Relaxed surfaces of CsAs2Rh4Zn2 (P4/mmm)

Miller indices refer to the conventional cell with roughly a = 4.1 Å, c = 9.9 Å. A slab's termination, or an adsorbate's site, needn't be the most stable one. Unless it was free, the lattice is the bulk crystal's, which may come from another functional.

A (001) slab with Cs beyond the crystal's formula (As2Cs2Rh4Zn2), relaxed in r2SCAN+rVV10:
10
Lattice="4.044 0 0 0 4.044 0 0 0 26.7971" pbc="T T F"
Cs 0 0 8.465
As 2.022 2.022 10.431
Rh 2.022 0 11.747
Rh 0 2.022 11.747
Zn 0 0 13.399
Zn 2.022 2.022 13.399
Rh 2.022 0 15.05
Rh 0 2.022 15.05
As 2.022 2.022 16.367
Cs 0 0 18.332
